Relaxed point defects in Sc2TeS2 (Fddd)

Each is one defect in a periodic cell, named by the atoms that it adds and removes. Nearby atoms may have rearranged, and its site needn't be the most stable one. Unless it was free, the lattice is the bulk crystal's, which may come from another functional.

One S vacancy (S23Sc24Te12, charge +2), loosely relaxed in r2SCAN:
59
Lattice="11.4312 0 0 5.7156 0 -11.2972 5.7156 11.36 0" pbc="T T T"
Sc 7.047 0.924 -10.471
Sc 18.572 8.495 -10.512
S 15.911 0.872 -10.263
Sc 12.892 4.997 -10.334
S 15.96 8.428 -10.259
S 9.76 8.6 -10.253
S 9.697 1.061 -10.229
S 10.306 4.677 -10.234
S 15.461 4.851 -10.226
Te 12.86 2.708 -8.627
Sc 9.979 6.662 -8.551
Sc 15.712 10.421 -8.583
Sc 15.721 2.842 -8.523
Te 7.144 3.038 -8.462
Te 18.589 6.457 -8.464
Te 12.846 10.251 -8.491
Te 18.566 10.633 -8.543
Sc 15.761 6.638 -8.366
Sc 9.989 10.436 -8.405
Sc 10.01 2.856 -8.34
Te 12.882 6.889 -8.319
S 9.771 0.862 -6.701
S 4.538 1.022 -6.671
S 10.259 4.826 -6.689
S 9.78 8.478 -6.708
S 15.993 8.62 -6.716
S 15.493 4.634 -6.649
Sc 7.153 0.955 -6.494
Sc 18.603 8.599 -6.515
Sc 12.886 4.654 -6.429
Sc 10.068 6.668 -4.893
Sc 15.757 10.386 -4.88
Sc 4.311 2.803 -4.811
S 7.428 6.795 -4.69
S 13.108 10.342 -4.733
S 13.13 2.881 -4.597
S 12.663 6.496 -4.612
S 18.361 10.359 -4.611
S 6.936 2.678 -4.506
Sc 7.198 4.911 -3.211
Sc 7.166 0.619 -2.957
Sc 12.851 0.908 -2.915
Te 9.976 4.538 -2.85
Te 15.749 8.298 -2.852
Sc 12.89 8.415 -2.907
Te 9.947 1.102 -2.825
Sc 12.843 4.728 -2.778
Te 10.038 8.705 -2.843
Te 4.386 4.8 -2.691
Sc 7.161 8.563 -2.728
Te 4.318 0.862 -2.613
S 7.404 6.454 -1.14
S 12.643 6.656 -1.054
S 13.104 10.28 -1.089
S 12.882 2.764 -1.039
S 6.899 10.477 -1.04
Sc 10.021 6.626 -0.816
Sc 15.715 10.375 -0.817
Sc 3.875 2.895 -0.638

One Te vacancy (S24Sc24Te11, charge +2), loosely relaxed in r2SCAN:
59
Lattice="11.4312 0 0 5.7156 0 -11.2972 5.7156 11.36 0" pbc="T T T"
Sc 7.129 0.793 -10.701
Sc 12.832 4.795 -10.536
Sc 18.577 8.449 -10.466
S 16.034 0.935 -10.262
S 15.457 4.821 -10.272
S 15.963 8.459 -10.256
S 10.226 4.66 -10.22
S 9.759 8.624 -10.237
S 9.614 1.179 -10.147
Sc 15.565 2.917 -8.61
Sc 15.718 10.426 -8.564
Te 12.845 2.656 -8.472
Te 18.573 6.2 -8.478
Sc 9.997 6.659 -8.548
Te 12.861 6.849 -8.477
Te 12.855 10.34 -8.469
Te 18.573 10.571 -8.475
Sc 15.723 6.655 -8.411
Sc 9.995 10.435 -8.398
Sc 10.141 2.925 -8.338
S 4.666 1.171 -6.806
S 9.678 0.929 -6.696
S 15.487 4.663 -6.733
S 10.258 4.82 -6.679
S 9.747 8.459 -6.703
S 15.954 8.617 -6.718
Sc 18.568 8.448 -6.488
Sc 12.881 4.794 -6.414
Sc 7.158 0.795 -6.25
Sc 4.318 2.869 -4.864
Sc 15.764 10.413 -4.854
Sc 10.01 6.65 -4.841
S 6.937 2.741 -4.627
S 13.12 2.93 -4.624
S 12.628 6.55 -4.591
S 7.391 6.679 -4.633
S 18.351 10.306 -4.647
S 13.109 10.446 -4.548
Sc 12.859 0.945 -2.992
Sc 7.148 4.717 -2.928
Sc 12.85 8.471 -2.862
Te 4.286 0.784 -2.834
Te 10.004 1.121 -2.838
Te 10.001 4.561 -2.838
Te 4.288 4.919 -2.839
Te 15.713 8.352 -2.835
Sc 7.147 8.473 -2.797
Te 10.001 8.705 -2.831
Sc 7.147 0.948 -2.666
Sc 12.858 4.717 -2.733
S 7.384 6.543 -1.073
S 6.907 10.443 -1.107
S 13.071 2.739 -1.037
S 6.892 2.931 -1.036
S 12.619 6.676 -1.028
S 13.091 10.301 -1.015
Sc 4.262 2.867 -0.803
Sc 10.002 6.637 -0.822
Sc 15.685 10.411 -0.816

One Sc vacancy (S24Sc23Te12, charge -3), loosely relaxed in r2SCAN:
59
Lattice="11.4312 0 0 5.7156 0 -11.2972 5.7156 11.36 0" pbc="T T T"
Sc 7.145 0.945 -10.524
Sc 12.805 4.753 -10.545
Sc 18.629 8.498 -10.543
S 15.974 8.433 -10.255
S 15.956 0.864 -10.246
S 9.765 1.035 -10.244
S 10.187 4.667 -10.225
S 15.452 4.823 -10.25
S 9.81 8.596 -10.223
Sc 15.711 2.835 -8.556
Sc 10.002 6.627 -8.554
Sc 15.726 10.414 -8.559
Te 12.844 2.689 -8.474
Te 7.138 2.967 -8.461
Te 12.871 10.293 -8.457
Te 18.596 10.568 -8.477
Sc 9.979 2.846 -8.386
Te 18.577 6.437 -8.449
Sc 15.718 6.629 -8.395
Te 12.858 6.82 -8.447
Sc 10.027 10.412 -8.382
S 9.769 0.866 -6.697
S 4.516 1.022 -6.691
S 15.451 4.655 -6.717
S 10.235 4.812 -6.679
S 9.768 8.438 -6.678
S 15.983 8.596 -6.717
Sc 12.857 4.737 -6.419
Sc 18.577 8.51 -6.421
Sc 7.146 0.945 -6.263
Sc 4.318 2.829 -4.82
S 6.841 2.949 -4.753
Sc 10.007 6.626 -4.829
S 13.173 10.302 -4.753
Sc 15.696 10.431 -4.818
S 13.078 2.939 -4.615
S 12.61 6.532 -4.586
S 7.403 6.723 -4.586
S 18.365 10.315 -4.619
Te 4.314 0.797 -2.853
Sc 12.862 0.943 -2.909
Sc 7.096 4.638 -2.911
Sc 12.909 8.613 -2.906
Te 9.979 1.098 -2.85
Te 9.976 4.548 -2.819
Te 4.249 4.923 -2.824
Te 15.759 8.327 -2.821
Te 10.031 8.701 -2.826
Sc 12.833 4.714 -2.738
Sc 7.176 8.541 -2.736
S 7.402 6.577 -1.056
S 12.612 6.675 -1.052
S 13.097 2.77 -1.035
S 6.868 3.023 -1.001
S 13.141 10.233 -1
S 6.92 10.482 -1.03
Sc 4.344 2.805 -0.854
Sc 15.668 10.453 -0.855
Sc 10.009 6.628 -0.81

One Sc vacancy (S24Sc23Te12, charge -2, atomic moments summing to 0.7 μB), loosely relaxed in r2SCAN:
59
Lattice="11.4312 0 0 5.7156 0 -11.2972 5.7156 11.36 0" pbc="T T T"
Sc 7.147 0.941 -10.526
Sc 12.805 4.751 -10.544
Sc 18.63 8.493 -10.541
S 15.452 4.826 -10.256
S 15.977 8.429 -10.26
S 15.957 0.858 -10.242
S 9.767 1.041 -10.245
S 10.186 4.671 -10.218
S 9.812 8.589 -10.212
Sc 15.704 2.841 -8.565
Sc 15.732 10.415 -8.57
Te 12.84 2.684 -8.469
Te 7.133 2.969 -8.461
Sc 10.003 6.628 -8.541
Te 12.856 6.83 -8.451
Te 12.873 10.287 -8.452
Te 18.598 10.57 -8.477
Sc 9.983 2.847 -8.377
Te 18.578 6.423 -8.441
Sc 15.718 6.627 -8.402
Sc 10.027 10.407 -8.368
S 9.773 0.864 -6.701
S 4.516 1.027 -6.693
S 15.451 4.662 -6.725
S 10.232 4.813 -6.67
S 9.771 8.436 -6.67
S 15.988 8.591 -6.725
Sc 12.854 4.744 -6.423
Sc 18.581 8.508 -6.423
Sc 7.148 0.951 -6.262
Sc 4.315 2.839 -4.868
Sc 15.694 10.412 -4.873
S 6.83 2.953 -4.753
Sc 10.008 6.621 -4.836
S 13.181 10.302 -4.753
S 13.083 2.947 -4.613
S 12.602 6.535 -4.585
S 7.407 6.719 -4.582
S 18.356 10.307 -4.618
Sc 12.866 0.943 -2.921
Te 9.964 1.058 -2.851
Sc 7.111 4.637 -2.914
Sc 12.894 8.622 -2.91
Te 4.333 0.833 -2.843
Te 9.983 4.502 -2.814
Te 4.247 4.976 -2.834
Te 15.76 8.29 -2.819
Te 10.028 8.741 -2.828
Sc 12.818 4.717 -2.737
Sc 7.194 8.536 -2.735
S 7.408 6.571 -1.061
S 12.607 6.679 -1.058
S 13.099 2.766 -1.041
S 6.851 3.026 -1.005
S 13.153 10.228 -1
S 6.912 10.483 -1.035
Sc 4.336 2.834 -0.804
Sc 10.01 6.631 -0.799
Sc 15.67 10.435 -0.797

One interstitial S atom (S25Sc24Te12, charge -2), loosely relaxed in r2SCAN:
61
Lattice="11.4312 0 0 5.7156 0 -11.2972 5.7156 11.36 0" pbc="T T T"
Sc 7.175 0.93 -10.502
Sc 18.78 8.488 -10.515
Sc 12.872 5.175 -10.407
S 13.8 7.531 -10.366
S 15.989 0.839 -10.263
S 9.785 1.068 -10.261
S 10.236 4.728 -10.252
S 16.347 8.702 -10.325
S 15.491 4.794 -10.248
S 9.931 8.566 -10.245
Te 12.824 2.734 -8.615
Sc 15.679 2.86 -8.562
Sc 15.485 6.833 -8.62
Sc 15.841 10.478 -8.581
Te 7.13 2.987 -8.486
Te 18.516 6.452 -8.475
Sc 9.932 6.587 -8.495
Te 12.938 10.238 -8.493
Te 18.697 10.628 -8.45
Sc 9.985 2.873 -8.399
Sc 10.069 10.38 -8.403
Te 12.695 6.774 -7.829
S 15.973 8.65 -6.751
S 9.787 0.889 -6.696
S 4.543 0.985 -6.723
S 15.416 4.587 -6.691
S 9.749 8.44 -6.67
S 10.13 4.695 -6.632
Sc 7.161 0.883 -6.47
Sc 18.585 8.501 -6.481
Sc 12.807 4.496 -6.369
Sc 4.282 2.792 -4.903
Sc 15.732 10.407 -4.882
Sc 10.007 6.581 -4.846
S 6.895 2.665 -4.676
S 7.401 6.672 -4.704
S 18.337 10.327 -4.622
S 13.121 10.462 -4.611
S 13.091 2.814 -4.524
S 12.609 6.455 -4.495
Sc 7.142 4.582 -3.042
Sc 12.876 0.884 -2.868
Te 4.266 4.858 -2.891
Te 15.713 8.33 -2.87
Sc 12.85 8.439 -2.893
Te 9.994 8.693 -2.872
Te 4.307 0.761 -2.805
Te 10.023 1.107 -2.839
Te 9.982 4.592 -2.752
Sc 7.139 8.457 -2.818
Sc 7.163 0.924 -2.717
Sc 12.836 4.696 -2.679
S 7.184 6.377 -1.401
S 6.925 2.909 -1.083
S 13.187 10.304 -1.067
S 6.942 10.441 -1.055
S 13.138 2.718 -1.024
S 12.605 6.701 -1.019
Sc 4.365 2.872 -0.804
Sc 15.783 10.398 -0.807
Sc 9.835 6.778 -0.711

One interstitial Te atom (S24Sc24Te13, charge -2), loosely relaxed in r2SCAN:
61
Lattice="11.4312 0 0 5.7156 0 -11.2972 5.7156 11.36 0" pbc="T T T"
Sc 7.12 0.981 -10.484
Sc 12.84 5.049 -10.452
Te 13.586 7.869 -10.499
Sc 18.847 8.438 -10.54
S 15.936 0.878 -10.261
S 9.742 1.038 -10.267
S 15.461 4.819 -10.256
S 16.439 8.615 -10.331
S 10.233 4.713 -10.247
S 9.947 8.619 -10.224
Te 12.827 2.702 -8.595
Sc 15.56 6.796 -8.596
Sc 15.757 10.398 -8.61
Sc 15.674 2.868 -8.547
Te 7.129 3.017 -8.465
Te 18.554 6.442 -8.46
Sc 9.968 6.598 -8.487
Te 18.642 10.592 -8.459
Sc 9.979 2.84 -8.398
Te 12.842 10.323 -8.418
Sc 9.997 10.426 -8.368
Te 12.749 6.775 -7.833
S 9.784 0.855 -6.717
S 4.507 1.023 -6.7
S 15.429 4.604 -6.699
S 9.745 8.449 -6.662
S 15.957 8.621 -6.747
S 10.155 4.701 -6.646
Sc 18.584 8.49 -6.464
Sc 7.16 0.919 -6.428
Sc 12.804 4.496 -6.376
Sc 4.291 2.818 -4.893
Sc 10.01 6.585 -4.852
Sc 15.743 10.395 -4.884
S 6.883 2.667 -4.667
S 7.415 6.672 -4.678
S 13.1 2.814 -4.552
S 18.349 10.305 -4.601
S 13.123 10.461 -4.608
S 12.619 6.452 -4.519
Sc 7.202 4.537 -3.045
Sc 12.871 0.902 -2.889
Te 10.021 1.109 -2.864
Te 4.297 4.863 -2.881
Sc 12.882 8.434 -2.918
Te 10.027 8.682 -2.872
Te 4.301 0.762 -2.813
Te 10.033 4.562 -2.787
Te 15.739 8.337 -2.845
Sc 7.179 8.444 -2.751
Sc 7.162 0.895 -2.699
Sc 12.889 4.685 -2.713
S 7.177 6.3 -1.418
S 6.937 2.887 -1.056
S 13.174 10.291 -1.064
S 6.893 10.533 -1.062
S 13.138 2.734 -1.032
S 12.662 6.671 -1.048
Sc 4.354 2.855 -0.804
Sc 9.953 6.712 -0.77
Sc 15.757 10.434 -0.803

One interstitial Sc atom (S24Sc25Te12, charge +3), relaxed in r2SCAN:
61
Lattice="11.4312 0 0 5.7156 0 -11.2972 5.7156 11.36 0" pbc="T T T"
Sc 12.444 8.487 -10.637
Sc 18.486 8.515 -10.582
Sc 7.145 1.027 -10.475
Sc 12.864 4.63 -10.477
S 9.754 1.03 -10.254
S 15.873 8.446 -10.259
S 9.949 8.594 -10.276
S 15.969 0.867 -10.23
S 10.255 4.65 -10.242
S 15.463 4.831 -10.234
Sc 15.717 2.853 -8.557
Te 18.572 6.473 -8.555
Te 18.626 10.568 -8.56
Sc 9.958 6.543 -8.484
Sc 15.787 10.455 -8.546
Te 12.861 2.636 -8.436
Sc 10.006 2.832 -8.404
Te 7.149 3.047 -8.449
Sc 15.767 6.616 -8.353
Te 12.855 6.751 -8.422
Te 12.892 10.263 -8.44
Sc 10.009 10.473 -8.314
S 9.766 0.868 -6.703
S 4.558 1.035 -6.67
S 15.45 4.658 -6.68
S 10.241 4.782 -6.671
S 9.769 8.426 -6.712
S 15.981 8.616 -6.717
Sc 18.592 8.53 -6.502
Sc 7.16 1.009 -6.396
Sc 12.852 4.664 -6.381
Sc 15.717 10.422 -4.867
Sc 4.289 2.859 -4.835
Sc 10.004 6.617 -4.847
S 7.37 6.687 -4.655
S 18.354 10.353 -4.655
S 6.906 2.781 -4.601
S 13.098 2.905 -4.586
S 12.615 6.523 -4.615
S 13.099 10.52 -4.624
Sc 12.892 0.967 -2.955
Sc 7.097 4.715 -2.962
Sc 12.851 8.519 -2.978
Sc 7.148 8.517 -2.924
Te 4.291 0.76 -2.824
Te 10.034 1.146 -2.848
Te 9.951 4.57 -2.798
Te 4.273 4.926 -2.814
Te 15.707 8.369 -2.831
Te 9.99 8.688 -2.841
Sc 7.14 0.96 -2.749
Sc 12.841 4.731 -2.73
S 13.095 2.729 -1.07
S 6.909 2.94 -1.071
S 12.634 6.718 -1.062
S 13.067 10.328 -1.065
S 7.351 6.644 -0.989
S 6.893 10.399 -0.991
Sc 15.609 10.512 -0.852
Sc 4.287 2.844 -0.796
Sc 10.05 6.619 -0.802

S in place of one Sc atom (S25Sc23Te12, charge +1), loosely relaxed in r2SCAN:
60
Lattice="11.4312 0 0 5.7156 0 -11.2972 5.7156 11.36 0" pbc="T T T"
Sc 12.833 4.773 -10.562
Sc 18.596 8.475 -10.561
S 15.994 8.429 -10.254
S 10.256 4.687 -10.249
S 15.435 4.842 -10.246
S 9.742 8.575 -10.241
S 16.151 0.842 -10.144
S 9.584 1.073 -10.141
S 7.097 0.946 -9.926
Te 7.119 3.19 -8.691
Te 12.872 10.074 -8.67
Sc 10.004 6.624 -8.566
Sc 15.79 10.396 -8.571
Te 12.847 2.692 -8.505
Sc 15.637 2.89 -8.546
Te 18.593 10.576 -8.516
Sc 10.04 2.88 -8.36
Te 18.569 6.322 -8.419
Sc 15.719 6.64 -8.408
Te 12.868 6.944 -8.428
Sc 9.961 10.371 -8.35
S 9.695 0.865 -6.725
S 4.584 1.038 -6.723
S 15.472 4.662 -6.7
S 10.253 4.822 -6.691
S 9.743 8.438 -6.691
S 15.961 8.618 -6.713
Sc 7.137 0.945 -6.396
Sc 12.861 4.753 -6.384
Sc 18.559 8.528 -6.386
Sc 4.28 2.833 -4.849
Sc 10 6.633 -4.832
Sc 15.729 10.443 -4.85
S 6.925 2.747 -4.64
S 13.111 2.907 -4.65
S 12.617 6.566 -4.63
S 7.388 6.695 -4.637
S 18.33 10.356 -4.642
S 13.087 10.512 -4.639
Sc 7.162 4.738 -2.936
Te 4.318 4.918 -2.865
Te 15.689 8.335 -2.879
Sc 12.844 8.522 -2.928
Te 4.294 0.776 -2.807
Sc 12.863 0.95 -2.8
Te 9.999 1.117 -2.793
Te 10.007 4.551 -2.838
Sc 12.892 4.704 -2.756
Sc 7.121 8.55 -2.758
Te 10.001 8.705 -2.841
Sc 7.148 0.951 -2.715
S 13.116 2.845 -1.127
S 7.387 6.547 -1.073
S 12.626 6.708 -1.069
S 13.136 10.315 -1.052
S 6.895 10.408 -1.127
S 6.882 2.941 -1.05
Sc 4.201 2.871 -0.828
Sc 10.005 6.628 -0.834
Sc 15.817 10.364 -0.838

S in place of one Sc atom (S25Sc23Te12, charge -1), loosely relaxed in r2SCAN:
60
Lattice="11.4312 0 0 5.7156 0 -11.2972 5.7156 11.36 0" pbc="T T T"
Sc 12.874 4.738 -10.608
Sc 18.508 8.541 -10.578
S 10.347 1.187 -10.318
S 10.279 4.73 -10.298
S 15.461 4.857 -10.277
S 15.912 8.448 -10.272
S 9.665 8.567 -10.264
S 15.672 0.817 -10.237
S 7.476 0.691 -9.145
Sc 15.429 10.679 -8.752
Sc 15.704 2.789 -8.677
Te 7.196 3.25 -8.601
Sc 9.968 6.636 -8.566
Sc 10.108 2.862 -8.499
Te 18.542 6.298 -8.461
Sc 9.796 10.443 -8.455
Te 12.915 2.748 -8.439
Sc 15.719 6.672 -8.389
Te 12.859 6.82 -8.444
Te 18.43 10.505 -8.444
Te 12.684 9.754 -8.337
S 4.594 1.04 -6.77
S 9.791 0.908 -6.702
S 15.497 4.644 -6.74
S 10.273 4.826 -6.722
S 9.656 8.417 -6.726
S 15.907 8.626 -6.743
Sc 7.202 0.943 -6.539
Sc 18.487 8.514 -6.369
Sc 12.892 4.721 -6.341
Sc 4.319 2.837 -4.905
Sc 9.995 6.629 -4.879
Sc 15.725 10.423 -4.891
S 6.939 2.749 -4.653
S 13.131 2.898 -4.615
S 12.619 6.568 -4.617
S 7.377 6.699 -4.616
S 18.327 10.347 -4.623
S 13.107 10.54 -4.623
Sc 7.171 4.725 -2.968
Te 4.298 0.788 -2.855
Te 10.027 4.572 -2.852
Te 4.336 4.924 -2.907
Te 15.675 8.362 -2.856
Sc 12.841 8.544 -2.941
Te 9.985 8.702 -2.877
Sc 7.159 0.96 -2.758
Te 10.013 1.118 -2.838
Sc 12.87 0.941 -2.721
Sc 12.915 4.688 -2.716
Sc 7.096 8.578 -2.724
S 13.139 2.835 -1.075
S 6.941 2.965 -1.095
S 7.386 6.55 -1.079
S 12.613 6.728 -1.071
S 13.09 10.328 -1.073
S 6.888 10.414 -1.056
Sc 4.245 2.864 -0.834
Sc 9.994 6.655 -0.836
Sc 15.78 10.44 -0.78

S in place of one Sc atom (S25Sc23Te12, charge -3), relaxed in r2SCAN:
60
Lattice="11.4312 0 0 5.7156 0 -11.2972 5.7156 11.36 0" pbc="T T T"
Sc 7.138 1.006 -10.513
Sc 12.811 4.783 -10.504
Sc 18.648 8.506 -10.513
S 15.953 0.912 -10.229
S 9.771 1.078 -10.22
S 10.19 4.704 -10.181
S 15.459 4.845 -10.21
S 15.986 8.456 -10.219
S 9.827 8.619 -10.183
Sc 15.75 10.452 -8.552
Sc 15.711 2.864 -8.528
Sc 10.02 6.664 -8.505
Te 12.878 10.35 -8.503
Te 12.836 2.714 -8.439
Te 7.133 2.97 -8.401
Te 18.601 6.443 -8.424
Sc 15.737 6.65 -8.37
Te 12.877 6.854 -8.409
Sc 10.043 10.456 -8.354
Te 18.616 10.587 -8.449
Sc 9.976 2.872 -8.342
S 9.78 0.884 -6.667
S 4.488 1.078 -6.678
S 15.439 4.698 -6.683
S 16.075 8.608 -6.72
S 10.228 4.839 -6.64
S 9.815 8.469 -6.634
Sc 12.839 4.769 -6.387
Sc 18.648 8.514 -6.404
Sc 7.131 0.904 -6.175
S 13.531 9.707 -5.241
Sc 4.318 2.903 -4.815
S 6.823 3.046 -4.769
Sc 9.998 6.639 -4.771
Sc 15.93 10.431 -4.839
S 13.074 2.974 -4.583
S 18.482 10.342 -4.594
S 12.577 6.536 -4.535
S 7.399 6.746 -4.55
S 12.12 10.958 -4.133
Sc 12.816 0.992 -2.887
Te 9.922 1.074 -2.894
Sc 7.085 4.659 -2.882
Sc 12.864 8.752 -2.931
Te 4.263 0.885 -2.779
Te 9.968 4.548 -2.77
Te 4.241 4.966 -2.785
Te 15.772 8.362 -2.772
Sc 12.821 4.764 -2.706
Sc 7.16 8.553 -2.688
Te 9.99 8.686 -2.722
S 13.103 2.804 -1.021
S 6.87 3.041 -0.958
S 7.392 6.591 -1.009
S 12.61 6.724 -1.044
S 6.915 10.536 -1.018
S 13.159 10.264 -0.926
Sc 4.361 2.889 -0.779
Sc 10.006 6.631 -0.76
Sc 15.672 10.472 -0.819

S in place of one Sc atom (S25Sc23Te12, charge -2, atomic moments summing to 0.7 μB), loosely relaxed in r2SCAN:
60
Lattice="11.4312 0 0 5.7156 0 -11.2972 5.7156 11.36 0" pbc="T T T"
Sc 7.141 1.003 -10.518
Sc 12.812 4.782 -10.497
Sc 18.647 8.496 -10.508
S 15.953 0.905 -10.225
S 9.775 1.089 -10.229
S 10.189 4.714 -10.179
S 15.46 4.84 -10.216
S 15.989 8.445 -10.228
S 9.832 8.61 -10.166
Sc 15.751 10.451 -8.576
Sc 15.704 2.867 -8.534
Sc 10.021 6.663 -8.49
Te 12.875 10.348 -8.499
Te 12.834 2.707 -8.43
Te 7.131 2.971 -8.401
Te 18.599 6.418 -8.423
Sc 15.733 6.648 -8.378
Te 12.872 6.875 -8.413
Te 18.611 10.582 -8.445
Sc 9.983 2.877 -8.343
Sc 10.038 10.454 -8.336
S 9.785 0.882 -6.681
S 4.489 1.085 -6.669
S 15.439 4.709 -6.694
S 16.076 8.605 -6.73
S 10.227 4.835 -6.636
S 9.819 8.465 -6.623
Sc 12.838 4.78 -6.395
Sc 18.653 8.501 -6.409
Sc 7.13 0.912 -6.168
S 13.52 9.722 -5.228
Sc 4.32 2.931 -4.852
Sc 15.938 10.432 -4.908
S 6.818 3.059 -4.775
Sc 9.996 6.623 -4.777
S 13.082 2.985 -4.583
S 18.483 10.327 -4.597
S 12.57 6.537 -4.534
S 7.4 6.74 -4.544
S 12.139 10.996 -4.098
Te 9.897 1.013 -2.88
Sc 12.83 0.987 -2.906
Sc 7.102 4.657 -2.882
Sc 12.837 8.756 -2.926
Te 4.283 0.934 -2.794
Te 9.974 4.484 -2.769
Te 4.244 5.056 -2.787
Te 15.755 8.331 -2.779
Sc 12.81 4.764 -2.706
Sc 7.179 8.544 -2.684
Te 9.985 8.692 -2.731
S 13.103 2.795 -1.032
S 6.854 3.046 -0.96
S 7.395 6.583 -1.011
S 12.606 6.726 -1.048
S 6.911 10.535 -1.023
S 13.177 10.258 -0.918
Sc 10.008 6.623 -0.757
Sc 4.353 2.919 -0.747
Sc 15.678 10.442 -0.742

Te in place of one Sc atom (S24Sc23Te13, charge +1), loosely relaxed in r2SCAN:
60
Lattice="11.4312 0 0 5.7156 0 -11.2972 5.7156 11.36 0" pbc="T T T"
Sc 12.843 4.755 -10.544
Sc 18.576 8.489 -10.54
S 10.245 4.671 -10.253
S 15.457 4.821 -10.254
S 15.959 8.441 -10.261
S 9.742 8.594 -10.255
S 15.916 0.846 -10.218
Te 7.137 0.946 -10.225
S 9.792 1.053 -10.213
Sc 9.995 6.629 -8.577
Te 12.854 2.677 -8.489
Sc 15.64 2.881 -8.544
Te 7.143 3.142 -8.498
Te 12.855 10.122 -8.491
Sc 15.786 10.374 -8.55
Te 18.578 10.591 -8.501
Sc 10.06 2.875 -8.367
Te 18.568 6.432 -8.444
Sc 15.718 6.633 -8.411
Te 12.861 6.828 -8.45
Sc 9.941 10.383 -8.369
S 9.713 0.86 -6.727
S 4.552 1.03 -6.724
S 15.469 4.661 -6.706
S 10.235 4.82 -6.7
S 9.755 8.442 -6.696
S 15.95 8.603 -6.703
Sc 7.13 0.946 -6.396
Sc 12.849 4.748 -6.406
Sc 18.566 8.536 -6.416
Sc 4.28 2.833 -4.867
Sc 15.712 10.435 -4.855
Sc 9.993 6.632 -4.847
S 6.91 2.752 -4.626
S 13.104 2.91 -4.641
S 12.612 6.57 -4.632
S 7.382 6.693 -4.639
S 18.323 10.345 -4.633
S 13.08 10.504 -4.63
Sc 12.851 0.951 -2.902
Sc 7.151 4.737 -2.933
Te 4.301 4.919 -2.879
Te 15.687 8.327 -2.879
Sc 12.839 8.528 -2.927
Te 4.28 0.775 -2.829
Te 9.993 1.132 -2.824
Te 9.996 4.556 -2.837
Sc 12.865 4.744 -2.774
Sc 7.125 8.514 -2.772
Te 9.987 8.7 -2.841
Sc 7.137 0.949 -2.73
S 13.139 2.829 -1.141
S 6.903 2.931 -1.059
S 7.383 6.544 -1.071
S 12.617 6.713 -1.07
S 13.091 10.319 -1.058
S 6.852 10.429 -1.142
Sc 4.269 2.888 -0.85
Sc 15.729 10.372 -0.855
Sc 9.999 6.626 -0.826

Sc in place of one S atom (S23Sc25Te12, charge +5), loosely relaxed in r2SCAN:
60
Lattice="11.4312 0 0 5.7156 0 -11.2972 5.7156 11.36 0" pbc="T T T"
Sc 18.521 8.492 -10.518
Sc 7.133 0.795 -10.413
Sc 12.757 5.001 -10.379
S 15.9 0.97 -10.315
S 15.41 4.738 -10.324
S 9.693 1.058 -10.215
S 10.22 4.684 -10.211
S 15.903 8.404 -10.243
S 9.714 8.628 -10.239
Te 12.816 2.718 -8.669
Sc 9.94 6.674 -8.558
Sc 15.674 10.408 -8.574
Te 18.518 10.661 -8.566
Te 7.094 3.003 -8.494
Te 18.545 6.431 -8.489
Te 12.872 6.873 -8.385
Te 12.772 10.214 -8.443
Sc 9.903 10.409 -8.368
Sc 15.663 2.844 -8.344
Sc 9.965 2.854 -8.268
Sc 15.744 6.65 -8.337
S 9.714 0.846 -6.674
S 10.206 4.855 -6.675
S 9.729 8.5 -6.725
S 15.931 8.599 -6.724
S 4.466 1.006 -6.632
S 15.451 4.661 -6.615
Sc 18.539 8.596 -6.556
Sc 7.101 0.962 -6.477
Sc 12.826 4.672 -6.466
Sc 10.022 6.739 -4.945
Sc 15.676 10.336 -4.917
Sc 4.228 2.796 -4.771
S 12.614 6.54 -4.662
S 7.4 6.809 -4.727
S 13.042 10.353 -4.726
S 13.053 2.9 -4.599
S 18.266 10.349 -4.648
S 6.85 2.666 -4.474
Sc 7.068 4.925 -3.269
Sc 12.8 0.856 -2.999
Sc 6.989 0.6 -2.944
Te 9.931 4.588 -2.9
Sc 12.861 4.816 -2.868
Te 15.689 8.281 -2.876
Sc 12.829 8.432 -2.907
Te 9.976 8.753 -2.874
Te 9.837 1.097 -2.83
Sc 7.106 8.556 -2.745
Te 4.195 0.884 -2.56
Te 4.315 4.801 -2.641
S 7.351 6.432 -1.186
S 12.568 6.656 -1.072
S 13.052 10.287 -1.087
S 6.832 10.479 -1.071
S 12.785 2.762 -1.043
Sc 9.958 6.729 -0.855
Sc 15.661 10.302 -0.848
Sc 3.829 2.927 -0.556
Sc 10.343 2.891 -0.649

Sc in place of one Te atom (S24Sc25Te11, charge +3), relaxed in r2SCAN:
60
Lattice="11.4312 0 0 5.7156 0 -11.2972 5.7156 11.36 0" pbc="T T T"
Sc 13.252 4.681 -10.629
Sc 7.065 0.868 -10.526
Sc 18.494 4.657 -10.53
Sc 18.582 8.543 -10.419
S 15.793 4.785 -10.27
S 15.943 0.847 -10.221
S 9.637 1.082 -10.156
S 9.665 4.584 -10.169
S 16 8.434 -10.197
S 9.733 8.564 -10.203
Te 12.875 2.699 -8.584
Te 12.861 6.719 -8.624
Sc 15.756 2.801 -8.542
Sc 10.002 6.626 -8.514
Sc 15.692 10.428 -8.524
Te 12.847 10.26 -8.429
Sc 9.992 10.398 -8.381
Te 18.56 10.566 -8.425
Sc 10.075 2.834 -8.328
Sc 15.693 6.685 -8.316
Te 18.551 6.3 -8.241
S 9.681 0.908 -6.665
S 4.622 1.074 -6.718
S 15.49 4.63 -6.714
S 10.271 4.795 -6.686
S 9.745 8.419 -6.687
S 15.956 8.611 -6.661
Sc 12.887 4.74 -6.478
Sc 7.143 0.828 -6.285
Sc 18.577 8.561 -6.345
Sc 4.299 2.844 -4.847
Sc 10.02 6.627 -4.835
Sc 15.735 10.416 -4.81
S 6.918 2.735 -4.609
S 13.1 2.879 -4.648
S 12.646 6.548 -4.629
S 7.393 6.721 -4.575
S 18.335 10.343 -4.56
S 13.089 10.453 -4.535
Sc 7.131 4.722 -2.955
Sc 12.829 0.934 -2.93
Sc 12.852 4.694 -2.892
Sc 12.903 8.487 -2.876
Te 4.255 0.787 -2.788
Te 9.981 1.111 -2.771
Te 10.001 4.575 -2.81
Te 4.278 4.885 -2.787
Te 15.734 8.332 -2.795
Te 10.047 8.705 -2.816
Sc 7.131 0.925 -2.673
Sc 7.176 8.498 -2.699
S 13.035 2.818 -0.991
S 6.876 2.923 -1.041
S 7.419 6.519 -1.043
S 13.087 10.272 -1.007
S 6.896 10.494 -1.028
S 12.657 6.565 -0.941
Sc 4.293 2.813 -0.771
Sc 10.011 6.688 -0.824
Sc 15.709 10.383 -0.759
